Relaxed structures from a DFT study of the aqueous equilibrium [MoO2(OH)2(H2O)] + C6H6O ⇌ [MoO2(C6H5O)(OH)(H2O)2]; ligand, in any protonation state: phenolate

They can include metastable forms and fragments. Learned potentials proposed many of the starting structures.

A dissolved species (6 C, 10 H, 1 Mo and 6 O atoms, singlet), relaxed in B3LYP-D4 in a continuum of water:
23
pbc="F F F"
Mo -0.137 1.116 -2.226
O -0.296 1.303 -0.309
C 0.085 0.658 0.817
C 1.448 0.509 1.126
C 1.822 -0.137 2.308
C 0.85 -0.638 3.183
C -0.506 -0.488 2.868
C -0.893 0.156 1.69
H 2.199 0.902 0.438
H 2.883 -0.248 2.546
H 1.148 -1.143 4.105
H -1.271 -0.874 3.546
H -1.949 0.282 1.437
O -0.928 2.555 -2.688
O -0.49 0.122 -3.844
O 0.503 -1.096 -1.61
O 1.534 1.423 -2.403
O -2.208 0.058 -1.749
H -0.077 -0.755 -3.897
H -0.201 -1.621 -1.195
H 1.257 -1.149 -0.999
H -2.355 -0.23 -0.834
H -2.42 -0.706 -2.31

A dissolved species (6 C, 8 H, 1 Mo and 5 O atoms, singlet), relaxed in B3LYP-D4 in a continuum of water:
20
pbc="F F F"
Mo -1.426 1.727 -1.59
O -1.322 0.67 -0.028
C -0.555 -0.325 0.502
C -0.271 -1.48 -0.239
C 0.506 -2.488 0.337
C 0.998 -2.348 1.641
C 0.706 -1.19 2.371
C -0.069 -0.173 1.807
H -0.659 -1.573 -1.256
H 0.729 -3.389 -0.239
H 1.606 -3.139 2.086
H 1.087 -1.073 3.389
H -0.303 0.738 2.363
O -0.815 3.524 -1.595
O -1.029 0.871 -3.005
O -3.102 2.018 -1.675
O 1.045 1.562 -1.276
H 0.139 3.651 -1.741
H 1.385 0.675 -1.48
H 1.348 1.741 -0.371

A dissolved species (6 C, 6 H, 1 Mo and 4 O atoms, singlet), relaxed in B3LYP-D4 in a continuum of water:
17
pbc="F F F"
Mo 1.201 -1.366 -2.32
O 0.258 -0.011 -1.445
C -0.255 0.306 -0.218
C -1.319 1.216 -0.166
C -1.856 1.563 1.076
C -1.339 1.01 2.253
C -0.273 0.105 2.186
C 0.277 -0.251 0.952
H -1.712 1.636 -1.094
H -2.687 2.271 1.122
H -1.764 1.285 3.221
H 0.138 -0.329 3.101
H 1.113 -0.951 0.885
O 3.024 -0.94 -2.441
O 0.593 -1.514 -3.904
O 0.981 -2.831 -1.494
H 3.622 -1.199 -1.715

A dissolved species (6 C, 8 H, 1 Mo and 5 O atoms, singlet), relaxed in B3LYP-D4 in a continuum of water:
20
pbc="F F F"
Mo 1.595 -1.891 1.739
O -0.748 -0.66 0.992
C -0.705 0.282 -0.013
C -1.08 -0.04 -1.322
C -0.989 0.936 -2.32
C -0.527 2.221 -2.016
C -0.157 2.527 -0.7
C -0.246 1.563 0.308
H -1.44 -1.047 -1.549
H -1.283 0.685 -3.342
H -0.456 2.98 -2.798
H 0.2 3.53 -0.451
H 0.034 1.794 1.337
O 2.06 -0.261 1.829
O 1.35 -2.463 -0.038
O 2.914 -2.823 2.266
O 0.259 -2.332 2.997
H -0.494 -1.72 3.084
H 0.987 -1.856 -0.708
H -1.274 -1.425 0.706

A dissolved species with 12 outer waters (6 C, 34 H, 1 Mo and 18 O atoms, singlet), relaxed in B3LYP-D4 in a continuum of water:
59
pbc="F F F"
Mo 0.817 1.803 -0.683
O 1.128 1.791 1.271
C 0.351 1.755 2.378
C 0.866 1.164 3.546
C 0.088 1.115 4.706
C -1.206 1.653 4.72
C -1.711 2.247 3.558
C -0.945 2.3 2.391
H 1.871 0.739 3.532
H 0.499 0.651 5.607
H -1.812 1.61 5.628
H -2.718 2.673 3.554
H -1.347 2.751 1.485
O -0.303 3.087 -0.742
O 0.319 1.018 -2.355
O 2.155 -0.201 -0.512
O 2.332 2.501 -1.064
O -0.714 0.223 -0.014
H 0.698 0.173 -2.721
H 1.718 -0.98 -0.109
H 2.867 0.05 0.136
H -0.753 -0.154 0.897
H -0.696 -0.581 -0.607
O 3.722 -1.18 -2.633
H 3.248 -0.837 -1.841
H 4.172 -1.982 -2.327
O 3.794 0.705 1.424
H 3.02 1.278 1.59
H 3.647 -0.079 2.006
O -2.278 0.887 -3.306
H -2.397 -0.082 -3.4
H -1.347 0.982 -2.993
O -0.54 -1.981 -5.473
H -0.449 -2.864 -5.861
H -1.279 -2.058 -4.826
O 1.098 -1.311 -3.391
H 2.071 -1.439 -3.393
H 0.705 -1.586 -4.253
O -2.414 -1.936 -3.422
H -3.253 -2.419 -3.383
H -1.925 -2.171 -2.603
O -3.252 1.228 -0.729
H -2.419 0.909 -0.323
H -3.042 1.172 -1.692
O -0.523 -2.066 -1.383
H 0.151 -1.879 -2.086
H -0.021 -2.476 -0.653
O -3.656 3.818 0.086
H -4.552 3.832 0.452
H -3.521 2.884 -0.212
O 1.14 -2.437 0.995
H 0.372 -2.142 1.54
H 1.175 -3.403 1.076
O 3.215 -1.641 2.739
H 2.791 -1.495 3.599
H 2.485 -1.932 2.146
O -0.93 -1.239 2.319
H -0.713 -0.799 3.158
H -1.797 -1.652 2.454

A dissolved species with 12 outer waters (6 C, 34 H, 1 Mo and 18 O atoms, singlet), relaxed in B3LYP-D4 in a continuum of water:
59
pbc="F F F"
Mo 0.276 1.144 -1.31
O 0.159 1.948 0.459
C 0.642 1.68 1.69
C 2.02 1.774 1.948
C 2.507 1.514 3.23
C 1.632 1.159 4.265
C 0.258 1.077 4.006
C -0.241 1.33 2.724
H 2.696 2.043 1.134
H 3.581 1.589 3.423
H 2.017 0.958 5.267
H -0.435 0.816 4.811
H -1.308 1.262 2.512
O -0.593 2.394 -2.127
O -0.035 -0.257 -2.567
O 0.908 -0.604 -0.072
O 1.934 1.442 -1.625
O -1.784 0.293 -0.517
H 0.563 -1.063 -2.57
H 0.248 -1.25 0.258
H 1.769 -0.748 0.396
H -2.297 0.966 0.005
H -2.406 0 -1.239
O -1.943 2.793 -4.529
H -2.828 3.136 -4.333
H -1.487 2.764 -3.66
O -0.163 -2.13 3.226
H -0.577 -2.475 4.033
H 0.085 -1.213 3.439
O -1.25 -2.164 0.677
H -1.063 -2.106 1.64
H -1.641 -1.306 0.397
O 3.745 -0.802 -1.642
H 3.718 -1.015 -0.685
H 3.227 0.025 -1.701
O 1.946 -3.495 1.943
H 1.224 -3.077 2.462
H 1.518 -3.741 1.093
O -3.557 -0.434 -2.417
H -3.781 -1.376 -2.368
H -3.045 -0.332 -3.262
O -2.111 4.24 -0.67
H -1.575 3.67 -1.261
H -2.714 4.716 -1.261
O 1.614 -2.353 -2.615
H 2.423 -1.907 -2.272
H 1.299 -2.927 -1.88
O -1.905 -0.017 -4.543
H -1.974 0.957 -4.659
H -1.155 -0.126 -3.91
O 3.227 -1.279 1.093
H 2.853 -2.12 1.475
H 3.445 -0.711 1.847
O -3.212 2.191 0.78
H -4.153 2.106 0.564
H -2.905 2.991 0.285
O 0.577 -3.872 -0.495
H 0.213 -4.742 -0.718
H -0.186 -3.336 -0.174

A dissolved species with 12 outer waters (6 C, 30 H, 1 Mo and 16 O atoms, singlet), relaxed in B3LYP-D4 in a continuum of water:
53
pbc="F F F"
Mo -0.496 1.617 0.106
O -1.317 2.726 1.439
C -1.692 2.43 2.717
C -3.005 2.712 3.12
C -3.398 2.423 4.429
C -2.494 1.855 5.335
C -1.184 1.58 4.924
C -0.776 1.868 3.619
H -3.702 3.151 2.403
H -4.422 2.642 4.742
H -2.808 1.629 6.357
H -0.47 1.141 5.625
H 0.244 1.664 3.288
O 1.364 1.429 -0.009
O -1.259 1.606 -1.422
O -0.916 0.128 0.828
H 1.823 0.677 0.528
O 0.482 -3.473 0.651
H 1.343 -3.216 0.252
H 0.397 -2.89 1.434
O 1.372 -1.195 -2.642
H 1.337 -1.622 -3.532
H 1.686 -0.271 -2.762
O 1.002 3.809 -3.049
H 1.634 4.515 -3.256
H 1.54 2.981 -3.006
O 0.048 3.817 -0.55
H 0.671 4.273 0.036
H 0.434 3.877 -1.47
O 0.997 -2.617 -4.96
H 0.307 -3.2 -4.555
H 1.73 -3.211 -5.184
O -0.986 -4.007 -3.649
H -0.73 -4.905 -3.387
H -0.976 -3.48 -2.81
O 0.339 -1.493 2.662
H -0.263 -0.865 2.209
H 0.128 -1.439 3.606
O 2.714 -2.393 -0.636
H 2.3 -1.99 -1.446
H 3.544 -2.801 -0.924
O -0.86 -2.332 -1.484
H -0.471 -2.754 -0.678
H -0.129 -1.78 -1.848
O -3.335 -1.158 -1.179
H -2.443 -1.569 -1.281
H -3.943 -1.793 -1.583
O 2.522 -0.452 1.288
H 2.678 -1.16 0.616
H 1.843 -0.83 1.894
O 2.285 1.428 -2.576
H 2.057 1.461 -1.614
H 3.253 1.457 -2.615

A dissolved species with 12 outer waters (6 C, 30 H, 1 Mo and 16 O atoms, singlet), relaxed in B3LYP-D4 in a continuum of water:
53
pbc="F F F"
Mo -0.547 -1.044 0.04
O -0.693 0.599 0.993
C -0.932 0.869 2.309
C -1.898 1.83 2.638
C -2.158 2.104 3.984
C -1.462 1.429 4.995
C -0.494 0.477 4.653
C -0.223 0.195 3.313
H -2.436 2.344 1.84
H -2.913 2.85 4.243
H -1.672 1.647 6.045
H 0.058 -0.052 5.435
H 0.532 -0.542 3.031
O 1.05 -1.983 0.083
O -1.298 -1.043 -1.499
O -1.555 -1.997 1.044
H 1.284 -2.547 0.938
O -0.783 -3.27 3.449
H -1.18 -2.791 2.693
H -0.786 -2.624 4.172
O 0.129 1.766 -4.69
H -0.555 1.135 -5.025
H -0.221 2.104 -3.829
O 3.212 -1.221 3.245
H 3.205 -0.683 2.419
H 2.714 -0.695 3.89
O -3.817 -1.027 2.593
H -3.506 -0.144 2.847
H -3.088 -1.383 2.052
O -0.707 2.525 -2.165
H -0.431 3.416 -1.902
H -0.104 1.915 -1.68
O 3.053 -0.048 0.715
H 2.549 -0.826 0.397
H 3.912 -0.101 0.269
O 0.951 0.576 -1.136
H 1.721 0.732 -0.555
H 1.325 0.257 -1.999
O -1.569 -0.211 -5.576
H -2.489 -0.134 -5.279
H -1.174 -0.921 -5.01
O -0.255 -2.006 -3.94
H 0.575 -1.481 -3.898
H -0.682 -1.804 -3.083
O 0.717 3.782 -6.471
H 1.647 3.654 -6.708
H 0.517 3.054 -5.834
O 1.765 -0.119 -3.623
H 1.293 0.616 -4.098
H 2.697 -0.064 -3.884
O 1.666 -3.243 2.188
H 0.833 -3.302 2.718
H 2.222 -2.568 2.652
